Relaxed point defects in Cu2MgSnTe4 (I-42m)

Each is one defect in a periodic cell, named by the atoms that it adds and removes. Nearby atoms may have rearranged, and its site needn't be the most stable one. Unless it was free, the lattice is the bulk crystal's, which may come from another functional.

One interstitial Li atom (Cu12LiMg6Sn6Te24, charge -3), relaxed in r2SCAN+rVV10:
49
Lattice="3.0986 -9.2959 -6.1495 3.0986 9.2959 -6.1495 9.2959 -3.0986 6.1495" pbc="T T T"
Cu 6.216 -3.027 -9.224
Te 4.609 -4.67 -8.034
Te 7.92 -1.652 -7.842
Te 4.602 1.715 -7.827
Sn 6.294 0.054 -6.284
Sn 6.109 -6.201 -6.209
Sn 6.227 6.199 -6.078
Mg 9.152 -3.044 -5.852
Mg 9.388 3.177 -5.923
Mg 3.148 2.752 -5.777
Te 4.627 -1.54 -4.587
Te 14.006 -4.611 -4.51
Te 4.622 -7.766 -4.39
Te 10.892 -1.506 -4.406
Te 7.766 1.589 -4.364
Te 4.61 4.66 -4.415
Te 7.626 -4.741 -4.334
Cu 12.551 -3.001 -3.152
Cu 3.098 -0.043 -3.174
Cu 9.39 -6.23 -3.14
Cu 6.109 -3.038 -3.127
Cu 6.203 3.171 -3.061
Cu 6.258 -9.243 -3.02
Cu 3.154 -6.124 -3.033
Cu 9.395 0.073 -3.025
Cu 12.551 2.952 -2.928
Cu 9.132 6.332 -2.883
Te 10.978 -4.622 -1.923
Te 7.692 -1.459 -1.815
Te 4.568 1.576 -1.833
Te 10.851 -10.769 -1.72
Te 7.782 -7.635 -1.653
Te 1.625 -1.563 -1.689
Te 4.735 -4.629 -1.622
Te 11.271 1.12 -1.591
Te 7.341 4.968 -1.632
Sn 9.491 3.304 -0.557
Mg 12.413 -6.142 -0.207
Sn 8.83 -3.679 -0.125
Li 9.333 -0.091 -0.085
Mg 6.144 0.077 -0.14
Sn 9.332 -9.241 0.036
Te 7.796 1.64 1.43
Te 10.525 -1.903 1.628
Te 10.991 -7.65 1.656
Te 4.716 -1.433 1.686
Te 7.476 -4.925 2.415
Cu 9.218 0.006 2.843
Mg 9.306 -3.086 6.121

One interstitial Li atom (Cu12LiMg6Sn6Te24, charge -2, atomic moments summing to 0.7 μB), relaxed in r2SCAN+rVV10:
49
Lattice="3.0986 -9.2959 -6.1495 3.0986 9.2959 -6.1495 9.2959 -3.0986 6.1495" pbc="T T T"
Cu 6.194 -3.032 -9.248
Te 4.619 -4.672 -8.023
Te 7.821 -1.572 -7.859
Te 4.676 1.641 -7.84
Sn 6.138 -6.183 -6.208
Sn 6.272 0.038 -6.196
Sn 6.226 6.204 -6.092
Mg 9.136 -3.008 -5.935
Mg 3.184 2.79 -5.863
Mg 9.383 3.153 -5.95
Te 13.977 -4.603 -4.508
Te 4.623 -1.548 -4.542
Te 4.635 -7.748 -4.421
Te 7.658 -4.709 -4.361
Te 10.884 -1.522 -4.423
Te 7.773 1.562 -4.351
Te 4.615 4.668 -4.422
Cu 9.402 -6.214 -3.165
Cu 6.124 -3.058 -3.116
Cu 12.521 -3.013 -3.12
Cu 3.097 -0.055 -3.125
Cu 6.188 3.144 -3.08
Cu 6.238 -9.219 -3.018
Cu 3.168 -6.137 -3.046
Cu 9.361 0.009 -3.009
Cu 12.536 2.934 -2.972
Cu 9.099 6.325 -2.906
Te 10.949 -4.615 -1.889
Te 7.708 -1.531 -1.753
Te 4.582 1.561 -1.809
Te 10.834 -10.77 -1.75
Te 7.799 -7.633 -1.681
Te 1.589 -1.581 -1.693
Te 4.729 -4.64 -1.627
Te 11.205 1.15 -1.619
Te 7.358 4.907 -1.647
Sn 9.52 3.345 -0.551
Mg 12.415 -6.157 -0.19
Li 9.342 -0.092 -0.067
Mg 6.157 0.07 -0.102
Sn 9.322 -9.249 0.019
Sn 8.93 -3.62 -0.009
Te 7.843 1.687 1.406
Te 10.98 -7.684 1.653
Te 10.607 -1.83 1.664
Te 4.679 -1.431 1.699
Te 7.456 -4.928 2.406
Cu 9.217 0.031 2.848
Mg 9.298 -3.065 6.113

One interstitial Li atom (Cu32LiMg16Sn16Te64, charge +1), relaxed in r2SCAN+rVV10:
129
Lattice="0 -12.3945 -12.2989 -12.3945 0 -12.2989 12.3945 0 -12.2989" pbc="T T T"
Te -1.557 -10.829 -32.468
Mg -3.098 -9.293 -30.729
Te -4.643 -10.869 -29.031
Te 1.552 -10.858 -29.027
Te -1.557 -7.741 -29
Cu 0.005 -9.306 -27.691
Cu -3.1 -6.206 -27.613
Te -1.515 -10.899 -26.368
Te 1.571 -7.769 -26.351
Te -7.744 -10.865 -26.319
Te 4.658 -10.853 -26.34
Te -4.678 -7.784 -26.283
Te -1.516 -4.63 -26.278
Mg 6.188 -12.374 -24.588
Sn -3.098 -9.446 -24.61
Sn 3.119 -9.307 -24.602
Li -3.098 -6.206 -24.6
Mg 0.139 -6.207 -24.591
Te 1.554 -10.859 -22.883
Te -10.85 -10.845 -22.862
Te 7.746 -10.842 -22.873
Te -7.774 -7.771 -22.856
Te -1.524 -7.794 -22.923
Te 4.657 -7.748 -22.869
Te -4.677 -4.619 -22.925
Te 1.574 -4.632 -22.852
Te -4.675 -10.89 -22.834
Te -1.526 -1.518 -22.838
Cu -3.099 -6.206 -21.602
Cu 9.293 -12.377 -21.514
Cu -6.205 -9.303 -21.517
Cu 0.027 -9.331 -21.496
Cu 6.201 -9.297 -21.522
Cu 12.388 -9.295 -21.525
Cu 3.115 -6.204 -21.518
Cu 9.294 -6.203 -21.528
Cu 0.001 -3.102 -21.514
Cu 6.199 -3.11 -21.523
Te -7.756 -10.851 -20.178
Te -1.564 -10.86 -20.173
Te 4.641 -10.842 -20.185
Te -10.852 -7.757 -20.169
Te 1.563 -7.753 -20.18
Te 7.762 -7.761 -20.176
Te -4.635 -7.745 -20.206
Te -7.763 -4.656 -20.18
Te -1.567 -4.663 -20.208
Te 4.655 -4.653 -20.168
Te -4.636 -1.551 -20.176
Te 1.558 -1.556 -20.177
Mg -3.098 -9.288 -18.46
Sn -6.184 -6.195 -18.467
Sn -0.017 -6.214 -18.469
Sn 12.383 -6.198 -18.451
Mg -3.099 -3.118 -18.462
Sn -0.008 -0.007 -18.459
Mg -9.293 -9.294 -18.443
Mg 3.099 -9.306 -18.445
Sn 6.208 -6.214 -18.449
Mg -9.294 -3.102 -18.444
Mg 3.1 -3.109 -18.444
Mg 9.298 -3.117 -18.428
Te -4.648 -10.828 -16.737
Te 1.55 -10.845 -16.72
Te -1.561 -7.753 -16.725
Te -7.731 -7.747 -16.736
Te 4.637 -7.748 -16.721
Te -10.839 -4.661 -16.724
Te -4.641 -4.651 -16.726
Te 1.529 -4.658 -16.741
Te 7.753 -4.668 -16.701
Te -7.751 -1.559 -16.719
Te -1.551 -1.578 -16.742
Te 4.644 -1.547 -16.727
Cu -3.102 -12.374 -15.392
Cu -6.194 -9.294 -15.38
Cu -0.007 -9.299 -15.385
Cu 6.168 -9.332 -15.412
Cu -9.279 -6.202 -15.388
Cu -3.101 -6.202 -15.378
Cu 3.073 -6.205 -15.391
Cu -6.195 -3.109 -15.385
Cu -0.007 -3.113 -15.382
Cu 6.191 -3.103 -15.395
Cu -3.099 -0.036 -15.395
Cu 3.097 -0.006 -15.375
Te 4.623 -4.64 -14.057
Te 7.712 -1.513 -14.069
Te -1.546 -10.849 -14.03
Te -4.655 -7.743 -14.033
Te 1.531 -7.745 -14.034
Te -7.731 -4.663 -14.033
Te -1.543 -4.664 -14.032
Te -4.654 -1.559 -14.031
Te 1.539 -1.555 -14.044
Te -10.852 -1.547 -14.02
Mg 0.011 -12.373 -12.299
Sn -3.099 -9.292 -12.309
Sn 3.08 -9.307 -12.314
Mg -6.188 -6.201 -12.294
Mg -0.007 -6.202 -12.294
Mg 6.059 -6.204 -12.303
Sn -9.278 -3.101 -12.312
Sn -3.099 -3.115 -12.309
Sn 3.078 -3.102 -12.306
Sn 9.294 -2.968 -12.31
Mg -6.207 -0.033 -12.299
Mg 0.012 -0.034 -12.29
Te -1.55 -7.747 -10.572
Te -4.65 -4.655 -10.57
Te 1.537 -4.655 -10.57
Te -7.744 -1.559 -10.563
Te -1.552 -1.563 -10.575
Te 4.642 -1.552 -10.586
Cu 3.079 -6.203 -9.222
Cu -0.007 -3.108 -9.222
Cu 6.167 -3.083 -9.2
Cu -9.297 -0.006 -9.232
Cu -3.1 -0.035 -9.211
Cu 3.099 -0.009 -9.224
Te -1.565 -4.648 -7.879
Te -4.641 -1.582 -7.862
Te 1.557 -1.567 -7.883
Sn -6.19 -0.004 -6.159
Sn 0.014 -0.007 -6.157
Sn 6.181 -0.01 -6.161
Te -1.559 -1.542 -4.428
Cu 0.025 -3.082 -3.111
Cu 3.093 -0.008 -3.083

One interstitial Li atom (Cu32LiMg16Sn16Te64, atomic moments summing to 0.7 μB), relaxed in r2SCAN+rVV10:
129
Lattice="0 -12.3945 -12.2989 -12.3945 0 -12.2989 12.3945 0 -12.2989" pbc="T T T"
Te -1.563 -10.817 -32.451
Mg -3.102 -9.29 -30.721
Te -4.646 -10.867 -29.025
Te 1.561 -10.854 -29.03
Te -1.559 -7.746 -28.997
Cu 0.009 -9.308 -27.695
Cu -3.102 -6.207 -27.613
Te -1.504 -10.915 -26.388
Te 1.568 -7.769 -26.352
Te -7.75 -10.86 -26.324
Te 4.654 -10.851 -26.334
Te -4.683 -7.777 -26.297
Te -1.515 -4.645 -26.289
Mg 6.196 -12.383 -24.603
Sn -3.096 -9.454 -24.587
Sn 3.112 -9.304 -24.602
Li -3.1 -6.212 -24.601
Mg 0.131 -6.2 -24.598
Te -10.865 -10.865 -22.863
Te 1.548 -10.86 -22.885
Te 7.744 -10.849 -22.872
Te -7.755 -7.755 -22.856
Te -1.495 -7.752 -22.91
Te 4.655 -7.746 -22.87
Te -4.705 -4.662 -22.917
Te -4.717 -10.929 -22.821
Te 1.557 -4.644 -22.845
Te -1.485 -1.479 -22.823
Cu -3.1 -6.206 -21.601
Cu 9.3 -12.373 -21.51
Cu -6.21 -9.306 -21.516
Cu 0.024 -9.323 -21.503
Cu 6.199 -9.299 -21.524
Cu 12.389 -9.3 -21.526
Cu 3.111 -6.204 -21.516
Cu 9.294 -6.203 -21.526
Cu 0.006 -3.095 -21.509
Cu 6.198 -3.104 -21.523
Te -1.564 -10.859 -20.183
Te -7.769 -10.841 -20.17
Te 4.641 -10.846 -20.184
Te -10.85 -7.758 -20.174
Te -4.63 -7.757 -20.208
Te 1.565 -7.759 -20.172
Te 7.757 -7.76 -20.173
Te -7.766 -4.651 -20.172
Te -1.573 -4.652 -20.21
Te 4.654 -4.652 -20.17
Te -4.637 -1.554 -20.189
Te 1.572 -1.561 -20.168
Mg -3.096 -9.287 -18.467
Sn -6.181 -6.203 -18.473
Sn -0.021 -6.206 -18.477
Mg -3.101 -3.117 -18.469
Sn -0.001 -0.006 -18.461
Mg -9.296 -9.292 -18.443
Mg 3.098 -9.307 -18.445
Sn 6.208 -6.207 -18.443
Sn 12.384 -6.204 -18.447
Mg -9.297 -3.103 -18.443
Mg 3.102 -3.11 -18.444
Mg 9.3 -3.119 -18.42
Te -1.552 -1.583 -16.751
Te -4.646 -10.819 -16.747
Te 1.551 -10.847 -16.72
Te -1.56 -7.753 -16.729
Te -7.733 -7.748 -16.735
Te 4.632 -7.748 -16.725
Te -10.837 -4.66 -16.724
Te 1.528 -4.655 -16.744
Te 7.754 -4.662 -16.696
Te -4.642 -4.65 -16.73
Te -7.754 -1.559 -16.72
Te 4.636 -1.545 -16.731
Cu -3.105 -12.37 -15.401
Cu -6.195 -9.296 -15.38
Cu -0.005 -9.298 -15.387
Cu 6.166 -9.326 -15.409
Cu -9.281 -6.205 -15.387
Cu -3.102 -6.202 -15.381
Cu 3.072 -6.202 -15.395
Cu -6.198 -3.11 -15.387
Cu -0.005 -3.109 -15.383
Cu 6.186 -3.097 -15.4
Cu -3.099 -0.04 -15.405
Cu 3.096 -0.004 -15.373
Te 4.622 -4.637 -14.063
Te 7.701 -1.5 -14.085
Te -1.546 -10.85 -14.036
Te -4.653 -7.746 -14.029
Te 1.535 -7.745 -14.037
Te -7.736 -4.661 -14.034
Te -1.546 -4.659 -14.031
Te -10.849 -1.555 -14.023
Te -4.654 -1.558 -14.037
Te 1.542 -1.556 -14.037
Mg 0.014 -12.38 -12.309
Sn -3.096 -9.3 -12.307
Sn 3.081 -9.306 -12.295
Mg -6.194 -6.198 -12.3
Mg -0.002 -6.205 -12.302
Mg 6.068 -6.21 -12.321
Sn -9.278 -3.1 -12.29
Sn -3.101 -3.106 -12.307
Sn 3.086 -3.103 -12.307
Sn 9.295 -2.961 -12.287
Mg -6.21 -0.025 -12.31
Mg 0.004 -0.023 -12.304
Te -1.547 -7.747 -10.573
Te -4.652 -4.654 -10.571
Te 1.539 -4.656 -10.573
Te -1.549 -1.554 -10.573
Te -7.728 -1.537 -10.563
Te 4.648 -1.55 -10.587
Cu 3.086 -6.203 -9.224
Cu -0.006 -3.107 -9.226
Cu 6.17 -3.093 -9.211
Cu -9.296 -0.004 -9.229
Cu -3.108 -0.037 -9.209
Cu 3.098 -0.009 -9.23
Te -1.562 -4.648 -7.875
Te 1.556 -1.565 -7.883
Te -4.636 -1.592 -7.848
Sn -6.195 -0.001 -6.162
Sn 0.008 -0.007 -6.157
Sn 6.187 -0.014 -6.161
Te -1.557 -1.545 -4.421
Cu 0.021 -3.091 -3.103
Cu 3.092 -0.01 -3.08

One interstitial P atom (Cu12Mg6PSn6Te24, charge -3), relaxed in r2SCAN+rVV10:
49
Lattice="3.0986 -9.2959 -6.1495 3.0986 9.2959 -6.1495 9.2959 -3.0986 6.1495" pbc="T T T"
Cu 6.159 3.038 -9.162
Cu 6.31 -3.15 -9.133
Te 4.678 -4.772 -8.015
Te 7.874 -1.578 -7.858
Te 4.547 1.676 -7.677
Mg 9.4 -3.288 -6.288
Sn 6.164 -6.323 -6.184
Sn 12.439 -0.11 -6.165
Sn 6.181 -0.05 -6.217
Mg 3.135 9.147 -6.043
Mg 9.161 3.101 -5.926
Sn 11.543 -5.61 -5.314
Te 7.654 -4.647 -4.516
Te 4.601 -1.677 -4.548
Te 10.918 -1.743 -4.514
Te 4.63 4.62 -4.467
Te 4.651 -7.809 -4.351
Te 14.085 -4.644 -4.266
Te 7.657 1.397 -4.343
Te 10.327 -8.206 -3.741
Cu 9.349 -0.214 -3.253
Cu 6.329 -9.329 -3.094
Cu 6.098 -3.178 -3.087
Cu 6.186 3.115 -3.088
Cu 8.981 -6.162 -2.951
Cu 12.536 -3.055 -2.965
Cu 3.238 -0.133 -3.024
Te 10.893 1.433 -2.013
Te 10.814 -4.709 -1.852
Te 7.869 4.659 -1.934
Te 7.791 -1.706 -1.83
Te 1.624 -1.612 -1.666
Te 4.746 1.488 -1.709
Te 10.993 -10.965 -1.576
Te 4.629 -4.708 -1.639
Te 7.568 -7.749 -1.46
Mg 12.372 -6.322 -0.193
Mg 6.918 0.399 -0.231
Sn 9.329 -3.206 -0.027
P 9.306 1.424 0.025
Mg 12.042 0.168 0.128
Sn 3.238 -3.017 0.177
Te 4.982 -1.238 1.587
Te 10.897 -7.778 1.677
Te 7.739 -4.624 1.777
Te 10.883 -1.758 1.783
Cu 9.755 0.55 2.048
Cu 9.384 -6.16 3.011
Cu 6.254 -2.913 3.034

One interstitial P atom (Cu12Mg6PSn6Te24, charge -1), loosely relaxed in r2SCAN+rVV10:
49
Lattice="3.0986 -9.2959 -6.1495 3.0986 9.2959 -6.1495 9.2959 -3.0986 6.1495" pbc="T T T"
Cu 6.179 -2.974 -9.357
Cu 9.746 -0.618 -8.716
Te 4.483 -4.377 -8.049
Te 4.759 1.538 -7.897
Te 7.745 -1.758 -7.71
Sn 5.873 -5.949 -6.211
Mg 3.199 3.104 -6.176
Mg 9.251 3.062 -6.186
Sn 6.25 -0.026 -6.119
Sn 12.475 -0.039 -6.092
Mg 9.327 -3.21 -5.978
P 4.078 -7.107 -4.923
Te 5.775 -8.98 -4.718
Te 13.975 -4.479 -4.514
Te 4.665 4.748 -4.464
Te 7.604 -4.668 -4.372
Te 4.58 -1.477 -4.428
Te 10.83 -1.511 -4.352
Te 7.711 1.599 -4.386
Cu 3.228 -6.176 -3.101
Cu 3.017 0.091 -3.118
Cu 6.157 3.182 -3.065
Cu 9.192 -6.201 -3.049
Cu 12.402 -3.073 -3.036
Cu 6.136 -3.017 -3.05
Cu 9.198 0.003 -3.027
Cu 12.406 2.987 -3.046
Cu 9.602 5.811 -2.861
Te 10.874 -10.854 -1.779
Te 10.709 -4.548 -1.753
Te 1.53 -1.575 -1.849
Te 4.447 1.775 -1.784
Te 4.639 -4.613 -1.675
Te 10.835 1.498 -1.7
Te 7.768 -7.842 -1.645
Te 7.53 -1.381 -1.638
Te 7.767 4.578 -1.612
Mg 0.176 0.124 -0.059
Mg 12.285 -6.069 -0.036
Sn 9.169 -2.971 -0.023
Sn 3.158 -2.926 0.048
Mg 5.741 0.169 0.111
Sn 9.346 3.059 0.086
Te 7.856 -4.81 1.646
Te 10.793 -1.454 1.669
Te 7.615 1.585 1.7
Te 10.901 -7.719 1.753
Te 5.07 -1.904 1.92
Cu 9.233 0.089 3.014

One interstitial P atom (Cu12Mg6PSn6Te24, charge +1), relaxed in r2SCAN+rVV10:
49
Lattice="3.0986 -9.2959 -6.1495 3.0986 9.2959 -6.1495 9.2959 -3.0986 6.1495" pbc="T T T"
Cu 6.103 -3.079 -9.375
Cu 9.28 -0.061 -9.235
Cu 6.182 3.069 -9.181
Te 7.702 -1.618 -7.919
Te 4.552 -4.598 -7.761
Te 4.616 1.601 -7.778
Mg 9.352 -3.122 -6.218
Sn 6.203 -0.012 -6.158
Sn 6.276 -6.277 -6.119
Mg 9.235 3.047 -6.121
Mg 3.126 3.11 -5.937
Te 7.747 -4.6 -4.476
Te 13.999 -4.343 -4.458
Te 4.638 -1.575 -4.459
Te 10.842 -1.524 -4.472
Te 4.65 -7.741 -4.391
Te 7.74 1.503 -4.373
Te 4.848 4.714 -4.389
Cu 9.163 -6.223 -3.097
Cu 6.183 -3.118 -3.103
Cu 3.073 -0.048 -3.122
Cu 12.403 3.039 -3.059
Cu 12.373 -2.999 -3.031
Cu 9.359 0.009 -3.042
Cu 6.313 3.124 -2.987
Te 10.912 -10.763 -1.815
Te 10.772 -4.646 -1.842
Te 7.755 -1.581 -1.79
Te 4.611 1.565 -1.849
Te 7.676 -7.779 -1.701
Te 4.676 -4.677 -1.738
Te 1.585 -1.6 -1.731
Te 7.9 4.621 -1.653
Te 10.908 1.504 -1.643
Mg 6.134 -0.037 -0.173
Sn 9.157 -3.243 -0.051
Mg 0.112 0.105 -0.12
Sn 9.318 -9.28 -0.029
Mg 12.184 -6.025 0.043
Sn 3.236 -3.046 -0.006
Sn 9.424 3.061 0.193
Te 10.743 -1.728 1.645
Te 7.501 1.546 1.618
Te 10.871 -7.772 1.732
Te 4.739 -1.485 1.719
Te 7.686 -4.752 1.766
P 10.944 1.48 1.969
Cu 9.283 0.106 2.868
Cu 6.243 -3.076 3.07

One interstitial P atom (Cu12Mg6PSn6Te24, charge -2, atomic moments summing to 0.6 μB), relaxed in r2SCAN+rVV10:
49
Lattice="3.0986 -9.2959 -6.1495 3.0986 9.2959 -6.1495 9.2959 -3.0986 6.1495" pbc="T T T"
Cu 6.266 -3.12 -9.156
Cu 6.151 3.042 -9.186
Te 4.727 -4.778 -7.973
Te 7.807 -1.527 -7.886
Te 4.538 1.682 -7.704
Mg 9.297 -3.233 -6.305
Sn 6.22 -6.318 -6.164
Sn 12.388 -0.099 -6.16
Sn 6.142 -0.028 -6.204
Mg 9.171 3.104 -5.95
Sn 11.686 -5.744 -5.457
Te 7.714 -4.672 -4.468
Te 10.888 -1.783 -4.544
Te 4.624 -1.69 -4.516
Te 4.625 -7.795 -4.397
Te 7.657 1.412 -4.361
Te 4.655 4.651 -4.437
Te 14.033 -4.606 -4.268
Te 10.55 -7.962 -3.683
Cu 9.306 -0.252 -3.309
Cu 6.298 -9.322 -3.15
Cu 6.138 -3.191 -3.087
Cu 6.153 3.068 -3.072
Cu 3.269 -0.16 -2.974
Cu 12.471 -3.052 -2.941
Cu 8.986 -6.1 -2.794
Te 10.937 1.352 -2.104
Te 7.776 4.66 -1.89
Te 7.777 -1.691 -1.808
Te 10.915 -10.888 -1.668
Te 4.63 -4.708 -1.671
Te 10.819 -4.661 -1.72
Te 1.585 -1.594 -1.658
Te 4.791 1.437 -1.644
Te 7.54 -7.774 -1.498
Mg 12.4 -6.336 -0.16
Mg 6.898 0.296 -0.054
P 9.412 1.325 -0.062
Sn 9.326 -3.134 0.027
Mg 12.353 6.115 0.046
Sn 3.195 -3.058 0.091
Mg 12.096 0.17 0.107
Te 4.863 -1.368 1.57
Te 10.877 -7.788 1.664
Te 7.746 -4.627 1.773
Te 10.954 -1.751 1.814
Cu 9.906 0.596 2.016
Cu 9.392 -6.155 2.995
Cu 6.205 -2.97 3.053

One interstitial P atom (Cu12Mg6PSn6Te24, atomic moments summing to 0.7 μB), relaxed in r2SCAN+rVV10:
49
Lattice="3.0986 -9.2959 -6.1495 3.0986 9.2959 -6.1495 9.2959 -3.0986 6.1495" pbc="T T T"
Cu 5.997 -3.054 -9.449
Cu 9.292 -0.144 -9.16
Cu 6.198 3.035 -9.166
Te 7.624 -1.654 -7.911
Te 4.617 -4.664 -7.816
Te 4.568 1.648 -7.743
Mg 9.314 -3.12 -6.218
Sn 6.154 -0.005 -6.158
Mg 9.253 3.024 -6.114
Sn 6.242 -6.186 -5.98
Te 13.993 -4.237 -4.513
Te 10.83 -1.54 -4.487
Te 7.868 -4.601 -4.372
Te 4.66 -1.58 -4.406
Te 7.687 1.524 -4.388
Te 4.778 4.702 -4.389
Te 4.682 -7.812 -4.314
Cu 6.227 -3.134 -3.082
Cu 9.312 0.006 -3.118
Cu 9.239 -6.261 -2.985
Cu 12.366 -2.972 -3.013
Cu 3.095 -0.066 -3.043
Cu 6.249 3.129 -2.971
Te 10.96 -10.739 -1.86
Te 10.871 -4.687 -1.778
Te 7.787 -1.576 -1.77
Te 10.845 1.535 -1.77
Te 4.56 1.607 -1.752
Te 7.696 -7.827 -1.665
Te 4.695 -4.695 -1.733
Te 1.587 -1.634 -1.706
Te 7.857 4.66 -1.695
Mg 6.1 -0.054 -0.189
Sn 9.227 -3.238 -0.051
Mg 0.167 0.159 -0.132
Sn 9.365 -9.321 -0.018
Mg 12.342 -6.134 0.031
Sn 3.223 -3.098 0.018
Sn 9.407 3.115 0.142
Mg 12.291 0.088 0.171
Te 7.45 1.55 1.573
Te 10.91 -7.794 1.728
Te 7.721 -4.745 1.739
Te 10.785 -1.755 1.683
Te 4.74 -1.514 1.721
P 10.797 1.624 1.767
Cu 9.287 0.157 2.746
Cu 9.334 -6.26 3.048
Cu 6.276 -3.08 3.067

One interstitial P atom (Cu12Mg6PSn6Te24, charge +2, atomic moments summing to 0.6 μB), loosely relaxed in r2SCAN+rVV10:
49
Lattice="3.0986 -9.2959 -6.1495 3.0986 9.2959 -6.1495 9.2959 -3.0986 6.1495" pbc="T T T"
Cu 6.089 -3.161 -9.293
Cu 9.263 -0.071 -9.246
Cu 6.199 3.086 -9.206
Te 7.694 -1.631 -7.928
Te 4.647 1.558 -7.86
Te 4.557 -4.615 -7.654
Mg 9.324 -3.114 -6.204
Sn 6.207 -0.017 -6.171
Mg 9.275 3.081 -6.159
Sn 6.296 -6.307 -6.079
Mg 3.157 3.085 -6.072
Te 10.856 -1.541 -4.481
Te 4.639 -7.757 -4.395
Te 7.739 -4.601 -4.446
Te 13.939 -4.493 -4.443
Te 4.645 -1.553 -4.445
Te 7.765 1.518 -4.429
Te 4.807 4.669 -4.416
Cu 9.172 -6.198 -3.066
Cu 6.177 -3.101 -3.079
Cu 12.361 -3.044 -3.053
Cu 3.107 -0.037 -3.07
Cu 9.35 0.005 -3.081
Cu 12.401 3.061 -3.087
Cu 6.321 3.094 -3.022
Te 10.905 -10.787 -1.792
Te 10.755 -4.612 -1.803
Te 7.742 -1.538 -1.794
Te 4.649 1.572 -1.817
Te 7.682 -7.793 -1.731
Te 4.661 -4.665 -1.745
Te 1.561 -1.58 -1.744
Te 10.893 1.515 -1.7
Te 7.845 4.671 -1.716
Mg 6.167 -0.019 -0.108
Mg 0.071 0.052 -0.076
Sn 9.315 -9.272 -0.035
Sn 9.159 -3.151 -0.04
Sn 3.202 -3.038 -0.028
Sn 9.348 3.083 0.047
Mg 12.157 -5.989 0.086
Te 10.858 -7.774 1.735
Te 7.713 -4.706 1.745
Te 10.811 -1.667 1.679
Te 4.708 -1.506 1.715
Te 7.59 1.594 1.68
P 10.975 1.42 2.028
Cu 6.247 -3.059 3.045
Cu 9.325 0.106 2.972

One interstitial B atom (BCu12Mg6Sn6Te24, charge +3), loosely relaxed in r2SCAN+rVV10:
49
Lattice="3.0986 -9.2959 -6.1495 3.0986 9.2959 -6.1495 9.2959 -3.0986 6.1495" pbc="T T T"
Cu 6.235 -3.049 -9.236
Cu 6.226 3.064 -9.202
Te 4.694 -4.609 -7.939
Te 7.783 -1.535 -7.889
Te 4.731 1.519 -7.846
Sn 6.171 -6.241 -6.197
Mg 9.244 3.061 -6.162
Mg 9.329 -3.009 -6.147
Sn 6.276 -0.029 -6.115
Mg 3.436 2.99 -5.987
Te 7.809 -4.708 -4.549
Te 4.643 -1.615 -4.501
Te 4.666 -7.737 -4.414
Te 14 -4.559 -4.356
Te 10.888 -1.502 -4.386
Te 7.785 1.545 -4.358
Te 4.738 4.761 -4.4
Cu 6.17 -3.248 -3.23
Cu 6.203 -9.301 -3.108
Cu 6.282 3.174 -3.124
Cu 9.19 -6.142 -2.962
Cu 12.426 -3.038 -3.049
Cu 9.201 -0.126 -3.043
Cu 3.353 -0.237 -2.841
Te 10.878 -10.726 -1.761
Te 4.654 -4.677 -1.757
Te 10.895 -4.665 -1.793
Te 7.624 -1.7 -1.831
Te 4.664 1.644 -1.848
Te 7.748 4.807 -1.832
Te 7.695 -7.751 -1.73
Te 1.515 -1.506 -1.661
Te 10.402 1.095 -0.98
Mg 6.077 -0.067 -0.209
Sn 9.122 -3.308 -0.146
Mg 12.38 -12.281 -0.002
Sn 9.281 -9.226 0.006
Mg 12.364 -6.26 -0.046
Sn 3.173 -3.067 -0.046
Sn 9.208 3.472 0.053
B 9.61 0.324 0.931
Te 10.703 -1.598 1.591
Te 7.672 1.556 1.581
Te 4.675 -1.481 1.679
Te 10.893 -7.789 1.752
Te 7.651 -4.696 1.767
Cu 9.624 -5.901 2.711
Cu 6.253 -2.961 3.02
Cu 9.32 0.115 2.965

One interstitial B atom (BCu12Mg6Sn6Te24, charge +1), loosely relaxed in r2SCAN+rVV10:
49
Lattice="3.0986 -9.2959 -6.1495 3.0986 9.2959 -6.1495 9.2959 -3.0986 6.1495" pbc="T T T"
Cu 5.863 -3.478 -9.548
Cu 9.209 -0.136 -9.187
Cu 6.195 3.084 -9.177
Te 7.584 -1.723 -7.966
Te 4.622 1.576 -7.833
Te 4.51 -4.63 -7.665
Mg 9.323 -3.132 -6.282
Mg 3.122 -9.238 -6.184
Sn 6.237 -0.013 -6.201
Mg 3.115 3.219 -6.132
Sn 6.24 -6.239 -6.042
Te 10.843 -1.569 -4.52
Te 7.768 1.553 -4.456
Te 4.639 -7.768 -4.362
Te 10.666 -7.628 -4.375
Te 7.713 -4.53 -4.431
Te 13.94 -4.522 -4.427
Te 4.626 -1.45 -4.411
Te 4.792 4.592 -4.409
Cu 9.336 -0.006 -3.17
Cu 6.152 -3.021 -3.051
Cu 12.377 -3.026 -3.066
Cu 9.113 -6.107 -2.982
Cu 3.091 0.061 -3.001
Cu 6.35 3.086 -2.974
Cu 9.321 6.18 -3.035
Te 10.872 -10.785 -1.77
Te 7.729 -1.448 -1.76
Te 10.923 1.514 -1.843
Te 7.646 -7.793 -1.723
Te 4.641 -4.617 -1.727
Te 10.769 -4.555 -1.749
Te 1.541 -1.534 -1.727
Te 4.664 1.611 -1.715
Te 7.919 4.556 -1.618
Sn 9.303 -9.252 -0.024
Mg 6.196 -6.15 -0.003
Sn 3.129 -3.046 0.005
Sn 9.224 -3.008 -0.014
Mg 6.159 -0.002 0.012
Mg 12.235 -5.982 0.089
Sn 9.515 2.905 0.134
Te 10.886 -7.761 1.72
Te 7.768 -4.616 1.723
Te 10.867 -1.481 1.737
Te 4.673 -1.563 1.763
B 10.658 1.374 2.062
Cu 9.345 -6.182 3.002
Cu 9.276 0.16 2.989
